Relaxed point defects in Ga2Si2O7 (C2/c)

Each is one defect in a periodic cell, named by the atoms that it adds and removes. Nearby atoms may have rearranged, and its site needn't be the most stable one. Unless it was free, the lattice is the bulk crystal's, which may come from another functional.

Si in place of one O atom (Ga16O55Si17, charge -3, atomic moments summing to 0.7 μB), loosely relaxed in r2SCAN:
88
Lattice="3.3735 0 -8.9344 6.9455 -7.9181 -0.2286 -6.9455 -7.9181 0.2286" pbc="T T T"
Ga 5.558 -11.269 -8.861
Ga 9.001 -7.472 -8.849
Ga 5.511 -3.514 -8.83
Ga 1.92 -7.404 -8.708
O 4.356 -12.454 -8.292
O 7.728 -8.74 -8.325
O 4.318 -4.795 -8.231
O 0.407 -11.215 -7.911
O 0.842 -8.611 -7.905
O 3.685 -7.27 -7.948
O 0.335 -3.326 -7.8
O 1.14 -13.776 -7.702
O 4.927 -9.71 -7.743
O 1.289 -5.819 -7.648
O -1.9 -10.084 -7.474
Si 4.382 -5.985 -7.172
Si 1.017 -9.964 -7.062
Si -3.069 -7.617 -7.051
Si 1.052 -2.013 -7.067
Si 4.406 -13.464 -7.035
O 2.578 -10.252 -6.738
O 5.87 -6.392 -6.722
O 2.568 -2.448 -6.678
Si 7.439 -5.99 -6.439
Si 4.088 -9.837 -6.326
Si 4.152 -2.05 -6.322
O -0.984 -5.568 -6.227
Si 0.609 -5.75 -6.14
O 3.334 -12.961 -5.939
O 7.192 -9.758 -5.873
O 3.477 -5.829 -5.797
O 8.14 -7.229 -5.671
O 4.737 -3.557 -5.679
O 0.232 -9.847 -5.618
O 4.07 -8.502 -5.458
O 4.835 -10.98 -5.443
O 1.079 -7.164 -5.417
O 0.597 -12.579 -5.336
O 1.022 -4.514 -5.192
O -2.412 -9.186 -4.702
Ga 2.876 -7.362 -4.73
Ga -0.521 -11.39 -4.583
Ga -3.624 -7.55 -4.595
Ga -0.34 -3.405 -4.599
Ga 7.349 -8.454 -4.468
Ga 3.774 -4.561 -4.378
Ga 3.762 -12.342 -4.318
Ga 0.139 -8.532 -4.268
O 6.153 -7.287 -3.725
O 2.602 -11.152 -3.593
O 1.979 -8.602 -3.525
O 2.771 -3.335 -3.515
O -0.831 -7.272 -3.406
O -1.352 -4.665 -3.426
O -1.398 -12.654 -3.342
O -4.783 -8.668 -3.307
O 3.151 -6.122 -3.321
O -0.294 -10.104 -3.165
O -0.245 -2.135 -3.216
O -3.707 -6.013 -3.146
Si 2.747 -9.828 -2.734
Si -0.673 -13.919 -2.564
Si -0.702 -5.915 -2.588
Si -4.113 -9.9 -2.459
O 4.296 -9.463 -2.463
O 0.834 -5.508 -2.279
O 0.87 -13.532 -2.232
Si 5.833 -9.859 -2.054
Si 2.442 -13.852 -1.952
O -2.619 -9.499 -1.985
Si 2.346 -5.937 -1.898
Si -1.101 -9.951 -1.739
O 5.448 -6.14 -1.377
O 1.988 -9.975 -1.278
O 6.543 -8.625 -1.32
O 2 -2.149 -1.273
O 3.093 -12.549 -1.142
O -1.462 -6.065 -1.132
O 3.073 -4.701 -1.111
O 2.397 -7.245 -0.996
O -0.97 -11.281 -0.885
O -0.435 -8.678 -0.93
O -4.24 -7.265 -0.892
O -1.077 -3.272 -0.929
Ga 1.322 -8.458 -0.199
Ga -2.08 -12.513 -0.125
Ga -2.116 -4.515 -0.124
Ga -5.41 -8.456 0.006

Si in place of one Ga atom (Ga15O56Si17, charge +1), loosely relaxed in r2SCAN:
88
Lattice="3.3735 0 -8.9344 6.9455 -7.9181 -0.2286 -6.9455 -7.9181 0.2286" pbc="T T T"
Ga 8.929 -7.367 -8.962
Ga 5.457 -11.357 -8.826
Ga 5.496 -3.374 -8.818
Ga 2.04 -7.364 -8.698
O 7.819 -8.556 -8.154
O 4.377 -12.57 -7.993
O 0.911 -8.574 -7.954
O 3.817 -7.186 -7.973
O 4.441 -4.599 -8.005
O 0.315 -11.146 -7.862
O 0.292 -3.248 -7.894
O 4.869 -9.776 -7.776
O -3.18 -7.214 -7.757
O 1.419 -13.702 -7.657
O 1.385 -5.804 -7.663
O -2.089 -9.704 -7.497
Si 4.52 -5.944 -7.152
Si 1.009 -9.886 -7.053
Si 0.971 -1.989 -7.081
Si -2.471 -5.999 -6.916
O 6.043 -6.395 -6.782
O 2.528 -10.305 -6.678
O 2.499 -2.4 -6.729
O -0.951 -6.396 -6.537
Si 7.547 -5.905 -6.467
Si 4.06 -9.906 -6.345
Si 3.984 -1.923 -6.329
Si 0.59 -5.963 -6.226
O 7.119 -9.748 -5.866
O 3.626 -13.852 -5.679
O 3.701 -5.778 -5.73
O 0.178 -9.736 -5.632
O 4.744 -11.189 -5.544
O 4.201 -8.59 -5.451
O 4.706 -3.103 -5.454
O 1.377 -15.063 -5.381
O 1.314 -7.203 -5.42
O 0.688 -4.627 -5.353
O 0.684 -12.518 -5.337
O -3.063 -8.453 -5.227
Ga 3.094 -7.36 -4.692
Ga -0.438 -11.292 -4.58
Ga -0.42 -3.426 -4.582
Ga 7.229 -8.496 -4.464
Si -4.015 -7.33 -4.485
Ga 3.811 -12.43 -4.368
Ga 3.768 -4.47 -4.344
Ga 0.383 -8.469 -4.225
O 6.158 -7.241 -3.741
O 2.673 -11.272 -3.579
O 2.645 -3.239 -3.603
O 2.147 -8.656 -3.519
O -0.777 -7.27 -3.5
O -1.387 -12.574 -3.417
O -4.791 -8.545 -3.359
O -1.391 -4.701 -3.397
O 3.183 -6.053 -3.305
O -0.247 -10.033 -3.177
O -3.826 -6.22 -3.177
O -0.25 -2.138 -3.182
Si 2.799 -9.932 -2.707
Si -0.699 -13.836 -2.615
Si -0.679 -5.96 -2.591
Si -4.135 -9.842 -2.486
O 4.333 -9.549 -2.364
O 0.839 -13.451 -2.273
O 0.838 -5.54 -2.224
O -2.604 -9.463 -2.143
Si 5.856 -9.926 -1.985
Si 2.348 -13.888 -1.908
Si 2.372 -5.925 -1.872
Si -1.078 -9.877 -1.761
O 5.442 -6.07 -1.41
O 1.984 -10.057 -1.278
O 1.981 -2.072 -1.29
O 6.515 -8.643 -1.19
O -1.524 -6.1 -1.181
O 3.055 -12.629 -1.123
O 3.057 -4.649 -1.079
O -0.385 -8.621 -0.954
O 2.504 -7.247 -0.985
O -0.984 -11.202 -0.872
O -0.968 -3.324 -0.863
O -4.486 -7.28 -0.79
Ga 1.392 -8.47 -0.226
Ga -2.114 -12.411 -0.127
Ga -2.121 -4.524 -0.128
Ga -5.608 -8.464 0.003
